Relaxed structures: Pnma Ni2Si(001) on Fm-3m CoSi2(111)

4 cells of Ni2Si(001) on 6 of CoSi2(111), with [010] along [10-1]; the film is strained by +1.5% and −0.8% in the plane and −0.1% along its normal. The learned potential PET-MAD placed the film on the substrate, for up to three pairs of terminations. DFT then relaxed up to 6 Å on each side of the interface, with the rest of the substrate held and the rest of the film rigid, and the same atoms of each slab alone.

The interface (24 Co, 64 Ni and 80 Si atoms), relaxed in r2SCAN+rVV10:
168
Lattice="3.7533 0 0 0 19.5026 0 0 0 38.4" pbc="T T F"
Si 3.748 2.168 6.848
Si 1.871 5.418 6.848
Si 3.748 8.669 6.848
Si 1.871 11.919 6.848
Si 3.748 15.17 6.848
Si 1.871 18.42 6.848
Co 3.749 -0.002 7.465
Co 1.873 3.248 7.465
Co 3.749 6.499 7.465
Co 1.873 9.749 7.465
Co 3.749 13 7.465
Co 1.873 16.25 7.465
Si 1.873 1.083 8.242
Si 3.749 4.333 8.242
Si 1.873 7.584 8.242
Si 3.749 10.834 8.242
Si 1.873 14.085 8.242
Si 3.749 17.335 8.242
Si 3.75 0.002 9.766
Si 1.874 3.252 9.766
Si 3.75 6.502 9.766
Si 1.874 9.753 9.766
Si 3.75 13.003 9.766
Si 1.874 16.254 9.766
Co 1.87 1.084 10.538
Co 3.747 4.334 10.538
Co 1.87 7.585 10.538
Co 3.747 10.835 10.538
Co 1.87 14.085 10.538
Co 3.747 17.336 10.538
Si 3.75 2.168 11.305
Si 1.873 5.418 11.305
Si 3.75 8.669 11.305
Si 1.873 11.919 11.305
Si 3.75 15.17 11.305
Si 1.873 18.42 11.305
Si 1.846 1.127 12.829
Si 3.686 4.344 12.833
Si 1.805 7.608 12.839
Si 0.075 10.881 12.816
Si 1.944 14.105 12.803
Si 0.042 17.381 12.842
Co 3.707 2.179 13.636
Co 1.792 5.423 13.612
Co 3.671 8.719 13.61
Co 2.006 11.958 13.612
Co 0.071 15.172 13.576
Co 1.915 18.491 13.642
Si 3.663 6.528 14.32
Si 1.787 9.814 14.349
Si 1.952 16.283 14.252
Si 1.821 3.26 14.405
Si 0.153 13.019 14.362
Si 0.038 0.03 14.457
Si 2.182 12.042 15.843
Si 0.2 15.096 15.816
Si 3.658 2.183 15.862
Si 1.707 5.386 15.867
Si 3.527 8.824 15.856
Si 1.954 18.474 15.911
Co 2.037 16.24 16.474
Co 3.548 6.575 16.596
Co 1.567 9.953 16.709
Co 1.768 3.239 16.776
Co 0.397 12.903 16.814
Co 0.084 19.492 16.945
Si 1.672 7.725 16.993
Si 0.125 17.245 17.138
Si 2.332 14.253 17.448
Si 3.577 4.534 17.453
Si 3.368 10.811 17.634
Si 1.91 1.013 17.665
Ni 3.739 2.252 18.152
Ni 1.432 6.324 18.672
Ni 1.376 11.309 18.802
Ni 1.171 16.209 18.808
Si 1.558 3.713 19.073
Si 1.303 8.764 19.081
Si 0.8 13.535 19.065
Si 1.019 18.455 19.055
Ni 2.909 0.234 19.615
Ni 3.343 4.996 19.725
Ni 3.176 9.925 19.798
Ni 2.819 14.739 19.772
Ni 3.195 7.504 20.217
Ni 3.018 17.284 20.299
Ni 3.055 12.32 20.411
Ni 3.114 2.635 20.497
Si 1.209 1.41 20.874
Si 1.321 6.316 20.942
Si 1.096 16.025 21.019
Si 1.194 11.123 21.058
Ni 1.154 18.666 21.312
Ni 1.288 4.05 21.352
Ni 1.263 8.823 21.359
Ni 1.107 13.729 21.357
Ni 3.083 0.777 22.174
Ni 3.177 5.732 22.155
Ni 3.066 10.511 22.243
Ni 2.988 15.461 22.197
Si 3.138 8.236 22.537
Si 3.033 18.039 22.542
Si 3.126 3.489 22.614
Si 3.019 13.192 22.575
Ni 1.226 2.205 23.172
Ni 1.272 7.068 23.221
Ni 1.164 11.966 23.236
Ni 1.143 16.859 23.216
Ni 1.209 4.65 23.816
Ni 1.203 9.514 23.803
Ni 1.193 14.411 23.806
Ni 1.202 19.285 23.796
Si 3.079 0.965 24.478
Si 3.079 5.841 24.478
Si 3.079 10.716 24.478
Si 3.079 15.592 24.478
Ni 3.079 3.268 24.848
Ni 3.079 8.144 24.848
Ni 3.079 13.019 24.848
Ni 3.079 17.895 24.848
Ni 1.202 1.63 25.681
Ni 1.202 6.505 25.681
Ni 1.202 11.381 25.681
Ni 1.202 16.257 25.681
Si 1.201 3.932 26.049
Si 1.201 8.808 26.049
Si 1.201 13.683 26.049
Si 1.201 18.559 26.049
Ni 3.078 0.241 26.718
Ni 3.078 5.117 26.718
Ni 3.078 9.993 26.718
Ni 3.078 14.868 26.718
Ni 3.078 2.677 27.266
Ni 3.078 7.552 27.266
Ni 3.078 12.428 27.266
Ni 3.078 17.304 27.266
Si 1.203 1.514 27.996
Si 1.203 6.39 27.996
Si 1.203 11.265 27.996
Si 1.203 16.141 27.996
Ni 1.203 4.067 28.317
Ni 1.203 8.943 28.317
Ni 1.203 13.819 28.317
Ni 1.203 18.694 28.317
Ni 3.079 0.875 29.142
Ni 3.079 5.75 29.142
Ni 3.079 10.626 29.142
Ni 3.079 15.502 29.142
Si 3.081 3.408 29.475
Si 3.081 8.284 29.475
Si 3.081 13.16 29.475
Si 3.081 18.035 29.475
Ni 1.202 2.22 30.352
Ni 1.202 7.095 30.352
Ni 1.202 11.971 30.352
Ni 1.202 16.846 30.352
Ni 1.202 4.695 30.713
Ni 1.202 9.57 30.713
Ni 1.202 14.446 30.713
Ni 1.202 19.322 30.713
Si 3.08 1.006 31.431
Si 3.08 5.881 31.431
Si 3.08 10.757 31.431
Si 3.08 15.633 31.431
Ni 3.079 3.357 31.64
Ni 3.079 8.233 31.64
Ni 3.079 13.109 31.64
Ni 3.079 17.984 31.64

The strained slab of Pnma Ni2Si(001) alone (64 Ni and 32 Si atoms), relaxed in r2SCAN+rVV10:
96
Lattice="3.7533 0 0 0 19.5026 0 0 0 25.92" pbc="T T F"
Ni 1.212 1.586 6.557
Ni 1.212 6.462 6.557
Ni 1.212 11.337 6.557
Ni 1.212 16.213 6.557
Si 1.212 3.909 6.787
Si 1.212 8.785 6.787
Si 1.212 13.661 6.787
Si 1.212 18.536 6.787
Ni 3.089 0.223 7.466
Ni 3.089 5.099 7.466
Ni 3.089 9.975 7.466
Ni 3.089 14.85 7.466
Ni 3.089 2.7 7.863
Ni 3.089 7.575 7.862
Ni 3.089 12.451 7.862
Ni 3.089 17.327 7.862
Si 1.212 1.456 8.721
Si 1.212 6.332 8.721
Si 1.212 11.208 8.721
Si 1.212 16.083 8.721
Ni 1.212 4.008 9.079
Ni 1.212 8.884 9.079
Ni 1.212 13.759 9.079
Ni 1.212 18.635 9.079
Ni 3.089 0.801 9.88
Ni 3.089 5.677 9.88
Ni 3.089 10.553 9.88
Ni 3.089 15.428 9.88
Si 3.089 3.383 10.238
Si 3.089 8.259 10.238
Si 3.089 13.134 10.238
Si 3.089 18.01 10.238
Ni 1.212 2.202 10.922
Ni 1.212 7.078 10.922
Ni 1.212 11.954 10.922
Ni 1.212 16.829 10.922
Ni 1.212 4.644 11.512
Ni 1.212 9.52 11.512
Ni 1.212 14.396 11.512
Ni 1.212 19.271 11.512
Si 3.088 0.949 12.175
Si 3.088 5.824 12.175
Si 3.088 10.7 12.175
Si 3.088 15.576 12.175
Ni 3.088 3.252 12.545
Ni 3.088 8.127 12.545
Ni 3.088 13.003 12.545
Ni 3.088 17.878 12.545
Ni 1.211 1.613 13.378
Ni 1.211 6.489 13.378
Ni 1.211 11.365 13.378
Ni 1.211 16.24 13.378
Si 1.211 3.916 13.746
Si 1.211 8.791 13.746
Si 1.211 13.667 13.746
Si 1.211 18.543 13.746
Ni 3.087 0.225 14.414
Ni 3.087 5.101 14.414
Ni 3.087 9.976 14.414
Ni 3.087 14.852 14.414
Ni 3.088 2.66 14.963
Ni 3.088 7.536 14.963
Ni 3.088 12.412 14.963
Ni 3.088 17.287 14.963
Si 1.213 1.498 15.693
Si 1.213 6.373 15.693
Si 1.213 11.249 15.693
Si 1.213 16.125 15.693
Ni 1.213 4.051 16.014
Ni 1.213 8.927 16.014
Ni 1.213 13.802 16.014
Ni 1.213 18.678 16.014
Ni 3.089 0.858 16.838
Ni 3.089 5.734 16.838
Ni 3.089 10.61 16.838
Ni 3.089 15.485 16.838
Si 3.091 3.392 17.172
Si 3.091 8.268 17.172
Si 3.091 13.143 17.172
Si 3.091 18.019 17.172
Ni 1.212 2.203 18.049
Ni 1.212 7.079 18.049
Ni 1.212 11.954 18.049
Ni 1.212 16.83 18.049
Ni 1.212 4.678 18.41
Ni 1.212 9.554 18.41
Ni 1.212 14.43 18.41
Ni 1.212 19.305 18.41
Si 3.089 0.989 19.128
Si 3.089 5.865 19.128
Si 3.089 10.741 19.128
Si 3.089 15.616 19.128
Ni 3.089 3.341 19.337
Ni 3.089 8.217 19.337
Ni 3.089 13.092 19.337
Ni 3.089 17.968 19.337

The interface (24 Co, 64 Ni and 80 Si atoms), relaxed in r2SCAN+rVV10:
168
Lattice="3.7533 0 0 0 19.5026 0 0 0 38.4" pbc="T T F"
Si 3.748 2.168 6.74
Si 1.871 5.418 6.74
Si 3.748 8.669 6.74
Si 1.871 11.919 6.74
Si 3.748 15.17 6.74
Si 1.871 18.42 6.74
Co 3.749 -0.002 7.358
Co 1.873 3.248 7.358
Co 3.749 6.499 7.358
Co 1.873 9.749 7.358
Co 3.749 13 7.358
Co 1.873 16.25 7.358
Si 1.873 1.083 8.134
Si 3.749 4.333 8.134
Si 1.873 7.584 8.134
Si 3.749 10.834 8.134
Si 1.873 14.085 8.134
Si 3.749 17.335 8.134
Si 3.75 0.002 9.658
Si 1.874 3.252 9.658
Si 3.75 6.502 9.658
Si 1.874 9.753 9.658
Si 3.75 13.003 9.658
Si 1.874 16.254 9.658
Co 1.87 1.084 10.431
Co 3.747 4.334 10.431
Co 1.87 7.585 10.431
Co 3.747 10.835 10.431
Co 1.87 14.085 10.431
Co 3.747 17.336 10.431
Si 3.75 2.168 11.198
Si 1.873 5.418 11.198
Si 3.75 8.669 11.198
Si 1.873 11.919 11.198
Si 3.75 15.17 11.198
Si 1.873 18.42 11.198
Si 1.872 1.094 12.709
Si 3.747 4.413 12.727
Si 1.873 7.576 12.698
Si 1.873 13.995 12.727
Si 3.75 17.391 12.714
Si 3.749 10.906 12.761
Co 3.746 2.22 13.429
Co 3.75 8.659 13.428
Co 3.75 15.129 13.442
Co 1.871 5.472 13.55
Co 1.874 18.468 13.714
Co 1.873 11.944 13.812
Si 1.873 16.216 13.987
Si 1.873 9.703 14.085
Si 1.867 3.3 14.206
Si 3.752 0.16 14.335
Si 3.748 6.54 14.305
Si 3.749 13.093 14.486
Si 3.735 2.403 15.644
Si 3.749 8.805 15.653
Si 3.75 15.459 15.659
Si 1.869 5.478 15.834
Si 1.88 19.061 15.9
Si 1.873 12.298 16.126
Co 1.875 16.803 16.111
Co 1.873 10.021 16.293
Co 1.857 3.264 16.519
Co 3.748 6.639 16.687
Co 0.009 0.511 16.819
Si 1.872 7.807 17.016
Co 3.75 13.419 16.958
Si 3.752 17.69 16.965
Si 1.873 14.894 17.152
Si 3.742 4.443 17.349
Si 3.749 10.852 17.348
Si 1.882 1.425 18.057
Ni 1.876 18.469 18.253
Ni 1.874 9.218 18.661
Ni 1.874 13.635 18.809
Ni 1.877 3.807 18.861
Si 3.75 7.788 18.916
Si 3.751 12.521 19.23
Si 3.751 17.38 19.331
Ni 3.752 0.405 19.372
Ni 3.75 5.522 19.421
Si 0.001 2.707 19.478
Ni 3.751 15.088 19.545
Ni 3.75 10.332 19.624
Ni 1.874 7.234 20.249
Ni 1.875 16.788 20.395
Ni 1.877 1.956 20.503
Ni 1.874 11.876 20.489
Si 1.875 19.228 20.685
Si 1.874 5.039 20.8
Si 1.874 9.664 20.885
Si 1.874 14.57 20.853
Ni 3.751 8.458 21.439
Ni 3.75 3.658 21.483
Ni 3.751 13.317 21.488
Ni 3.751 18.215 21.482
Ni 3.752 1.15 22.002
Ni 3.751 6.052 22
Ni 3.751 15.767 22.046
Ni 3.75 10.887 22.081
Si 1.874 7.249 22.636
Si 1.874 2.374 22.731
Si 1.874 12.13 22.737
Si 1.874 16.999 22.711
Ni 1.875 19.287 23.04
Ni 1.874 4.661 23.061
Ni 1.874 9.494 23.114
Ni 1.874 14.392 23.095
Ni 3.751 2.962 23.911
Ni 3.751 7.809 23.9
Ni 3.75 12.706 23.936
Ni 3.751 17.592 23.917
Si 3.751 0.366 24.273
Si 3.751 5.241 24.273
Si 3.751 10.117 24.273
Si 3.751 14.993 24.273
Ni 1.874 1.551 24.941
Ni 1.874 6.426 24.941
Ni 1.874 11.302 24.941
Ni 1.874 16.177 24.941
Ni 1.873 3.99 25.531
Ni 1.873 8.866 25.531
Ni 1.873 13.741 25.531
Ni 1.873 18.617 25.531
Si 3.751 2.806 26.2
Si 3.751 7.682 26.2
Si 3.751 12.558 26.2
Si 3.751 17.433 26.2
Ni 3.751 0.503 26.566
Ni 3.751 5.378 26.566
Ni 3.751 10.254 26.566
Ni 3.751 15.13 26.566
Ni 1.874 2.171 27.39
Ni 1.874 7.046 27.39
Ni 1.874 11.922 27.39
Ni 1.874 16.798 27.39
Si 1.875 4.762 27.786
Si 1.875 9.638 27.786
Si 1.875 14.513 27.786
Si 1.875 19.389 27.786
Ni 3.75 3.554 28.434
Ni 3.75 8.429 28.434
Ni 3.75 13.305 28.434
Ni 3.75 18.18 28.434
Ni 3.751 1.11 28.968
Ni 3.751 5.985 28.968
Ni 3.751 10.861 28.968
Ni 3.751 15.737 28.968
Si 1.875 2.342 29.66
Si 1.875 7.217 29.66
Si 1.875 12.093 29.66
Si 1.875 16.969 29.66
Ni 1.873 4.568 30.098
Ni 1.873 9.444 30.098
Ni 1.873 14.32 30.098
Ni 1.873 19.195 30.098
Ni 3.751 2.979 30.874
Ni 3.751 7.854 30.874
Ni 3.751 12.73 30.874
Ni 3.751 17.606 30.874
Si 3.749 0.431 31.247
Si 3.749 5.307 31.247
Si 3.749 10.183 31.247
Si 3.749 15.058 31.247
Ni 1.873 1.575 31.745
Ni 1.873 6.451 31.745
Ni 1.873 11.327 31.745
Ni 1.873 16.202 31.745

The strained slab of Pnma Ni2Si(001) alone (64 Ni and 32 Si atoms), relaxed in r2SCAN+rVV10:
96
Lattice="3.7533 0 0 0 19.5026 0 0 0 26.88" pbc="T T F"
Ni 1.873 4.085 6.931
Ni 1.873 8.959 6.932
Ni 1.873 13.834 6.932
Ni 1.873 18.711 6.934
Si 3.749 2.926 7.396
Si 3.749 7.798 7.396
Si 3.749 12.674 7.396
Si 3.749 17.549 7.396
Ni 3.749 0.63 7.804
Ni 3.749 5.504 7.804
Ni 3.749 10.38 7.804
Ni 3.75 15.255 7.803
Ni 1.873 2.216 8.593
Ni 1.873 7.09 8.594
Ni 1.873 11.965 8.594
Ni 1.873 16.841 8.594
Si 1.873 4.86 9.004
Si 1.873 9.736 9.005
Si 1.873 14.611 9.004
Si 1.873 19.49 9.006
Ni 3.749 3.623 9.697
Ni 3.75 8.499 9.697
Ni 3.75 13.374 9.697
Ni 3.75 18.25 9.696
Ni 3.749 15.821 10.25
Ni 3.749 1.194 10.251
Ni 3.749 6.07 10.25
Ni 3.749 10.946 10.25
Si 1.873 2.42 10.891
Si 1.873 7.295 10.891
Si 1.873 12.171 10.891
Si 1.873 17.047 10.891
Ni 1.873 4.683 11.277
Ni 1.873 9.559 11.277
Ni 1.873 14.434 11.277
Ni 1.873 19.31 11.277
Ni 3.749 2.996 12.128
Ni 3.749 7.871 12.128
Ni 3.749 12.747 12.128
Ni 3.749 17.622 12.128
Si 3.75 0.403 12.475
Si 3.75 5.279 12.475
Si 3.75 10.155 12.475
Si 3.75 15.03 12.475
Ni 1.873 1.588 13.144
Ni 1.873 6.464 13.144
Ni 1.873 11.339 13.144
Ni 1.873 16.215 13.144
Ni 1.872 4.027 13.733
Ni 1.872 8.903 13.733
Ni 1.872 13.779 13.733
Ni 1.872 18.654 13.733
Si 3.75 2.844 14.402
Si 3.75 7.72 14.402
Si 3.75 12.595 14.402
Si 3.75 17.471 14.402
Ni 3.75 0.54 14.769
Ni 3.75 5.416 14.769
Ni 3.75 10.292 14.769
Ni 3.75 15.167 14.769
Ni 1.873 2.208 15.592
Ni 1.873 7.084 15.592
Ni 1.873 11.96 15.592
Ni 1.873 16.835 15.592
Si 1.873 4.8 15.988
Si 1.873 9.675 15.988
Si 1.873 14.551 15.988
Si 1.873 19.427 15.988
Ni 3.749 3.591 16.637
Ni 3.749 8.467 16.637
Ni 3.749 13.342 16.637
Ni 3.749 18.218 16.637
Ni 3.75 1.147 17.17
Ni 3.75 6.023 17.17
Ni 3.75 10.899 17.17
Ni 3.75 15.774 17.17
Si 1.874 2.379 17.863
Si 1.874 7.255 17.863
Si 1.874 12.131 17.863
Si 1.874 17.006 17.863
Ni 1.873 4.606 18.301
Ni 1.873 9.482 18.301
Ni 1.873 14.357 18.301
Ni 1.873 19.233 18.301
Ni 3.75 3.016 19.077
Ni 3.75 7.892 19.077
Ni 3.75 12.768 19.077
Ni 3.75 17.643 19.077
Si 3.748 0.469 19.449
Si 3.748 5.344 19.449
Si 3.748 10.22 19.449
Si 3.748 15.096 19.449
Ni 1.872 1.613 19.948
Ni 1.872 6.488 19.948
Ni 1.872 11.364 19.948
Ni 1.872 16.24 19.948

The interface (24 Co, 64 Ni and 80 Si atoms), relaxed in r2SCAN+rVV10:
168
Lattice="3.7533 0 0 0 19.5026 0 0 0 38.4" pbc="T T F"
Si 3.748 2.168 6.778
Si 1.871 5.418 6.778
Si 3.748 8.669 6.778
Si 1.871 11.919 6.778
Si 3.748 15.17 6.778
Si 1.871 18.42 6.778
Co 3.749 -0.002 7.395
Co 1.873 3.248 7.395
Co 3.749 6.499 7.395
Co 1.873 9.749 7.395
Co 3.749 13 7.395
Co 1.873 16.25 7.395
Si 1.873 1.083 8.172
Si 3.749 4.333 8.172
Si 1.873 7.584 8.172
Si 3.749 10.834 8.172
Si 1.873 14.085 8.172
Si 3.749 17.335 8.172
Si 3.75 0.002 9.695
Si 1.874 3.252 9.695
Si 3.75 6.502 9.695
Si 1.874 9.753 9.695
Si 3.75 13.003 9.695
Si 1.874 16.254 9.695
Co 1.87 1.084 10.468
Co 3.747 4.334 10.468
Co 1.87 7.585 10.468
Co 3.747 10.835 10.468
Co 1.87 14.085 10.468
Co 3.747 17.336 10.468
Si 3.75 2.168 11.235
Si 1.873 5.418 11.235
Si 3.75 8.669 11.235
Si 1.873 11.919 11.235
Si 3.75 15.17 11.235
Si 1.873 18.42 11.235
Si 1.822 1.13 12.765
Si 3.71 4.342 12.753
Si 1.832 7.617 12.767
Si 0.048 10.881 12.765
Si 1.914 14.094 12.753
Si 0.039 17.368 12.766
Co 1.829 5.421 13.514
Co 3.706 8.717 13.534
Co 0.041 15.173 13.514
Co 1.917 18.468 13.534
Co 3.673 2.2 13.572
Co 1.951 11.951 13.572
Si 3.696 6.528 14.219
Si 1.928 16.279 14.219
Si 0.035 0.038 14.304
Si 1.79 3.272 14.333
Si 1.835 9.789 14.304
Si 0.081 13.023 14.333
Si 1.768 5.42 15.747
Si 0.103 15.171 15.746
Si 3.6 2.231 15.838
Si 3.674 8.714 15.788
Si 2.025 11.982 15.838
Si 1.95 18.465 15.788
Co 3.679 6.531 16.479
Co 1.946 16.282 16.479
Co 0.095 0.041 16.677
Co 1.776 9.793 16.678
Co 1.613 3.277 16.759
Co 0.259 13.028 16.759
Si 1.802 7.553 17.092
Si 0.069 17.303 17.093
Si 1.987 1.077 17.28
Si 3.435 4.491 17.309
Si 3.636 10.828 17.281
Si 2.19 14.242 17.309
Si 1.093 9.126 18.819
Si 0.78 18.877 18.819
Si 1.36 4.109 18.869
Si 0.513 13.86 18.869
Ni 0.955 6.739 19.021
Ni 0.918 16.491 19.021
Ni 1.017 1.808 19.135
Ni 0.856 11.559 19.134
Ni 3.105 5.013 19.809
Ni 2.521 14.765 19.809
Ni 2.723 0.138 19.857
Ni 2.904 9.889 19.858
Si 2.837 7.289 20.269
Si 2.79 17.04 20.269
Si 2.883 2.388 20.364
Si 2.745 12.139 20.364
Ni 1.037 3.59 21.023
Ni 0.983 8.483 20.975
Ni 0.837 13.341 21.023
Ni 0.891 18.235 20.974
Ni 1.002 6.046 21.503
Ni 0.872 15.797 21.503
Ni 0.937 1.162 21.577
Ni 0.938 10.914 21.577
Si 2.865 4.848 22.179
Si 2.815 9.697 22.2
Si 2.762 14.6 22.179
Si 2.813 19.448 22.2
Ni 2.835 2.567 22.616
Ni 2.833 7.42 22.571
Ni 2.793 12.319 22.616
Ni 2.794 17.172 22.571
Ni 0.961 4.272 23.42
Ni 0.932 9.118 23.422
Ni 0.913 14.023 23.419
Ni 0.942 18.869 23.421
Si 0.947 1.982 23.8
Si 0.949 6.839 23.776
Si 0.927 11.733 23.8
Si 0.925 16.59 23.775
Ni 2.814 0.762 24.452
Ni 2.814 5.638 24.452
Ni 2.814 10.513 24.452
Ni 2.814 15.389 24.452
Ni 2.814 3.198 25.036
Ni 2.814 8.074 25.036
Ni 2.814 12.95 25.036
Ni 2.814 17.825 25.036
Si 0.937 4.382 25.706
Si 0.937 9.258 25.706
Si 0.937 14.134 25.706
Si 0.937 19.009 25.706
Ni 0.937 1.81 26.076
Ni 0.937 6.685 26.076
Ni 0.937 11.561 26.076
Ni 0.937 16.436 26.076
Ni 2.812 0.152 26.898
Ni 2.812 5.028 26.898
Ni 2.812 9.903 26.898
Ni 2.812 14.779 26.898
Si 2.813 2.446 27.248
Si 2.813 7.322 27.248
Si 2.813 12.197 27.248
Si 2.813 17.073 27.248
Ni 0.935 3.663 27.95
Ni 0.935 8.538 27.95
Ni 0.935 13.414 27.95
Ni 0.935 18.29 27.95
Ni 0.936 1.221 28.526
Ni 0.936 6.097 28.526
Ni 0.936 10.973 28.526
Ni 0.936 15.848 28.526
Si 2.813 0.006 29.18
Si 2.813 4.881 29.18
Si 2.813 9.757 29.18
Si 2.813 14.633 29.18
Ni 2.813 2.617 29.474
Ni 2.813 7.493 29.474
Ni 2.813 12.368 29.474
Ni 2.813 17.244 29.474
Ni 0.935 4.313 30.422
Ni 0.935 9.189 30.422
Ni 0.935 14.065 30.422
Ni 0.935 18.94 30.422
Si 0.936 2.06 30.947
Si 0.936 6.936 30.947
Si 0.936 11.812 30.947
Si 0.936 16.687 30.947
Ni 2.812 0.816 31.28
Ni 2.812 5.692 31.28
Ni 2.812 10.568 31.28
Ni 2.812 15.443 31.28
Ni 2.812 3.289 31.712
Ni 2.812 8.165 31.712
Ni 2.812 13.04 31.712
Ni 2.812 17.916 31.712

The strained slab of Pnma Ni2Si(001) alone (64 Ni and 32 Si atoms), relaxed in r2SCAN+rVV10:
96
Lattice="3.7533 0 0 0 19.5026 0 0 0 25.92" pbc="T T F"
Si 0.938 4.285 6.498
Si 0.938 9.161 6.498
Si 0.938 14.036 6.498
Si 0.938 18.912 6.498
Ni 0.938 1.811 6.826
Ni 0.938 6.686 6.826
Ni 0.938 11.562 6.826
Ni 0.938 16.438 6.826
Ni 2.815 0.189 7.58
Ni 2.815 5.065 7.58
Ni 2.815 9.941 7.58
Ni 2.815 14.816 7.58
Si 2.814 2.488 7.881
Si 2.814 7.364 7.881
Si 2.814 12.24 7.881
Si 2.814 17.115 7.881
Ni 0.938 3.6 8.677
Ni 0.938 8.475 8.677
Ni 0.938 13.351 8.677
Ni 0.938 18.227 8.677
Ni 0.938 1.148 9.232
Ni 0.938 6.024 9.232
Ni 0.938 10.899 9.232
Ni 0.938 15.775 9.232
Si 2.815 4.811 9.87
Si 2.815 9.686 9.87
Si 2.815 14.562 9.87
Si 2.815 19.438 9.87
Ni 2.814 2.528 10.211
Ni 2.814 7.404 10.211
Ni 2.814 12.279 10.211
Ni 2.814 17.155 10.211
Ni 0.938 4.23 11.099
Ni 0.938 9.106 11.099
Ni 0.938 13.982 11.099
Ni 0.938 18.857 11.099
Si 0.938 1.963 11.442
Si 0.938 6.839 11.442
Si 0.938 11.714 11.442
Si 0.938 16.59 11.442
Ni 2.814 0.745 12.11
Ni 2.814 5.621 12.11
Ni 2.814 10.496 12.11
Ni 2.814 15.372 12.11
Ni 2.815 3.181 12.694
Ni 2.815 8.057 12.694
Ni 2.815 12.933 12.694
Ni 2.815 17.808 12.694
Si 0.937 4.365 13.364
Si 0.937 9.241 13.364
Si 0.937 14.117 13.364
Si 0.937 18.992 13.364
Ni 0.938 1.792 13.734
Ni 0.938 6.668 13.734
Ni 0.938 11.544 13.734
Ni 0.938 16.419 13.734
Ni 2.813 0.135 14.556
Ni 2.813 5.011 14.556
Ni 2.813 9.886 14.556
Ni 2.813 14.762 14.556
Si 2.814 2.429 14.906
Si 2.814 7.305 14.906
Si 2.814 12.18 14.906
Si 2.814 17.056 14.906
Ni 0.935 3.646 15.607
Ni 0.935 8.521 15.607
Ni 0.935 13.397 15.607
Ni 0.935 18.273 15.607
Ni 0.936 1.204 16.184
Ni 0.936 6.08 16.184
Ni 0.936 10.956 16.184
Ni 0.936 15.831 16.184
Si 2.814 4.864 16.838
Si 2.814 9.74 16.838
Si 2.814 14.616 16.838
Si 2.814 19.491 16.838
Ni 2.813 2.6 17.132
Ni 2.813 7.476 17.132
Ni 2.813 12.351 17.132
Ni 2.813 17.227 17.132
Ni 0.936 4.296 18.08
Ni 0.936 9.172 18.08
Ni 0.936 14.047 18.08
Ni 0.936 18.923 18.08
Si 0.937 2.043 18.604
Si 0.937 6.919 18.604
Si 0.937 11.795 18.604
Si 0.937 16.67 18.604
Ni 2.813 0.799 18.938
Ni 2.813 5.675 18.938
Ni 2.813 10.551 18.938
Ni 2.813 15.426 18.938
Ni 2.812 3.272 19.37
Ni 2.812 8.148 19.37
Ni 2.812 13.023 19.37
Ni 2.812 17.899 19.37
